Relaxed structures: Fm-3m Au(111) on Cmcm VB(111)

7 cells of Au(111) on 3 of VB(111), with [1-21] along [11-2]; the film is strained by +3.3% and −0.8% in the plane and −1.7% along its normal. The learned potential PET-MAD placed the film on the substrate, for up to three pairs of terminations. DFT then relaxed up to 6 Å on each side of the interface, with the rest of the substrate held and the rest of the film rigid, and the same atoms of each slab alone.

The interface (35 Au, 36 B and 36 V atoms), relaxed in r2SCAN+rVV10:
107
Lattice="3.1481 4.1372 0 -9.5512 4.1372 0 0 0 35.84" pbc="T T F"
B -3.955 3.394 6.813
B 0.278 3.394 6.813
B -5.04 7.531 6.813
V -6.113 3.98 7.025
V -1.88 3.98 7.025
V 2.353 3.98 7.025
V -2.902 1.431 7.395
B -0.78 2.115 7.406
V -8.22 5.568 7.395
V -3.987 5.568 7.395
B -6.098 6.252 7.406
B -1.865 6.252 7.406
B -6.035 2.777 8.806
B -1.802 2.777 8.806
B -7.12 6.914 8.806
V -3.926 3.448 8.998
V 0.307 3.448 8.998
V -5.011 7.585 8.998
V -0.725 0.89 9.38
V -6.043 5.027 9.38
V -1.81 5.027 9.38
B -2.842 1.548 9.568
B -8.16 5.685 9.568
B -3.927 5.685 9.568
B -3.874 2.241 10.853
B 0.359 2.241 10.853
B -4.959 6.379 10.853
V -5.991 2.899 11.024
V -1.758 2.899 11.024
V -7.076 7.037 11.024
V -8.111 4.482 11.433
V -3.878 4.482 11.433
V 0.355 4.482 11.433
B -0.676 1.002 11.607
B -5.994 5.139 11.607
B -1.761 5.139 11.607
B -1.708 1.704 12.887
B -7.026 5.841 12.887
B -2.793 5.841 12.887
V -3.822 2.35 13.067
V 0.406 2.351 13.073
V -4.913 6.494 13.064
V -5.944 3.942 13.468
V -1.706 3.94 13.469
V 2.522 3.938 13.483
B -3.828 4.6 13.635
B -8.062 4.598 13.651
B 0.409 4.591 13.654
B 0.456 1.151 14.949
B -4.861 5.291 14.919
B -0.624 5.289 14.934
V -1.661 1.801 15.134
V -6.979 5.945 15.119
V -2.742 5.95 15.1
V -3.777 3.398 15.478
V 0.454 3.392 15.549
V -4.858 7.53 15.512
B 2.566 4.045 15.706
B -5.897 4.057 15.685
B -1.663 4.059 15.68
B -6.92 4.733 17.041
B -2.695 4.762 17
V 0.497 1.248 17.138
B 1.523 4.725 17.061
V -4.799 5.423 17.087
V -0.6 5.408 17.128
V -5.799 2.865 17.517
V -1.653 2.863 17.503
V -6.915 6.963 17.535
B -3.743 3.526 17.606
B -7.964 3.457 17.673
B 0.463 3.46 17.764
Au -1.472 1.006 19.448
Au -6.116 4.819 19.492
Au -3.831 2.822 19.621
Au 1.054 2.311 19.677
Au -1.123 4.14 19.719
Au -3.432 5.785 19.725
Au -5.549 7.659 19.735
Au -5.52 3.092 21.93
Au 2.168 3.675 21.948
Au -0.566 2.438 21.981
Au -2.806 4.234 22.009
Au -7.765 4.874 21.995
Au -0.073 5.45 21.98
Au -5.112 6.017 22.024
Au 0.038 0.874 24.304
Au -2.241 2.647 24.304
Au -7.234 3.239 24.304
Au 0.473 3.83 24.304
Au -4.52 4.421 24.304
Au -1.807 5.603 24.304
Au -6.799 6.194 24.304
Au -1.637 1.061 26.629
Au 1.076 2.243 26.629
Au -3.916 2.834 26.629
Au -1.203 4.016 26.629
Au -6.196 4.607 26.629
Au -3.482 5.789 26.629
Au -5.761 7.562 26.629
Au -0.596 2.435 29.007
Au -5.589 3.026 29.007
Au 2.118 3.617 29.007
Au -2.875 4.208 29.007
Au -7.868 4.799 29.007
Au -0.162 5.39 29.007
Au -5.154 5.981 29.007

The slab of Cmcm VB(111) alone (36 B and 36 V atoms), relaxed in r2SCAN+rVV10:
72
Lattice="3.1481 4.1372 0 -9.5512 4.1372 0 0 0 24" pbc="T T F"
B -3.955 3.394 6.563
B 0.278 3.394 6.563
B -5.04 7.531 6.563
V -6.113 3.98 6.775
V -1.88 3.98 6.775
V 2.353 3.98 6.775
V -2.902 1.431 7.146
V -8.22 5.568 7.146
V -3.987 5.568 7.146
B -0.78 2.115 7.156
B -6.098 6.252 7.156
B -1.865 6.252 7.156
B -6.035 2.777 8.557
B -1.802 2.777 8.557
B -7.12 6.914 8.557
V -3.926 3.448 8.748
V 0.307 3.448 8.748
V -5.011 7.585 8.748
V -0.725 0.89 9.13
V -6.043 5.027 9.13
V -1.81 5.027 9.13
B -2.842 1.548 9.319
B -8.16 5.685 9.319
B -3.927 5.685 9.319
B -3.874 2.241 10.603
B 0.359 2.241 10.603
B -4.959 6.379 10.603
V -5.991 2.899 10.774
V -1.758 2.899 10.774
V -7.076 7.037 10.774
V -8.111 4.482 11.184
V -3.878 4.482 11.184
V 0.355 4.482 11.184
B -0.676 1.002 11.357
B -5.994 5.139 11.357
B -1.761 5.139 11.357
B -1.708 1.704 12.637
B -7.026 5.841 12.637
B -2.793 5.841 12.637
V -3.825 2.352 12.817
V 0.408 2.352 12.817
V -4.91 6.489 12.817
V -5.943 3.937 13.225
V -1.709 3.937 13.225
V 2.524 3.937 13.225
B -8.058 4.596 13.397
B -3.825 4.596 13.397
B 0.408 4.597 13.397
B 0.46 1.152 14.676
B -4.858 5.289 14.676
B -0.625 5.289 14.676
V -1.655 1.809 14.874
V -6.973 5.946 14.874
V -2.74 5.946 14.874
V -3.776 3.396 15.261
V 0.457 3.396 15.261
V -4.861 7.533 15.261
B -5.898 4.061 15.451
B -1.665 4.061 15.451
B 2.568 4.062 15.451
V 0.513 1.28 16.843
V -4.805 5.417 16.843
V -0.572 5.417 16.843
B -6.922 4.748 16.872
B -2.689 4.748 16.872
B 1.545 4.748 16.872
V -5.821 2.872 17.269
V -1.588 2.872 17.269
V -6.906 7.009 17.269
B -7.98 3.468 17.435
B -3.747 3.468 17.435
B 0.487 3.468 17.435

The strained slab of Fm-3m Au(111) alone (35 Au atoms), relaxed in r2SCAN+rVV10:
35
Lattice="3.1481 4.1372 0 -9.5512 4.1372 0 0 0 23.04" pbc="T T F"
Au -1.575 1.155 6.857
Au 1.14 2.337 6.857
Au -3.853 2.93 6.857
Au -1.14 4.109 6.857
Au -6.13 4.705 6.858
Au -3.417 5.886 6.857
Au -5.697 7.659 6.857
Au -0.56 2.521 9.206
Au -5.551 3.114 9.206
Au 2.154 3.703 9.206
Au -2.838 4.296 9.207
Au -7.831 4.887 9.207
Au -0.125 5.476 9.206
Au -5.116 6.07 9.206
Au 0.026 0.925 11.52
Au -2.253 2.698 11.52
Au -7.246 3.289 11.52
Au 0.46 3.88 11.52
Au -4.533 4.471 11.52
Au -1.819 5.653 11.52
Au -6.812 6.244 11.52
Au -1.65 1.111 13.845
Au 1.064 2.293 13.845
Au -3.929 2.884 13.845
Au -1.215 4.066 13.845
Au -6.208 4.657 13.845
Au -3.494 5.839 13.845
Au -5.774 7.612 13.845
Au -0.609 2.486 16.223
Au -5.601 3.077 16.223
Au 2.105 3.668 16.223
Au -2.888 4.259 16.223
Au -7.88 4.85 16.223
Au -0.174 5.441 16.223
Au -5.167 6.032 16.223
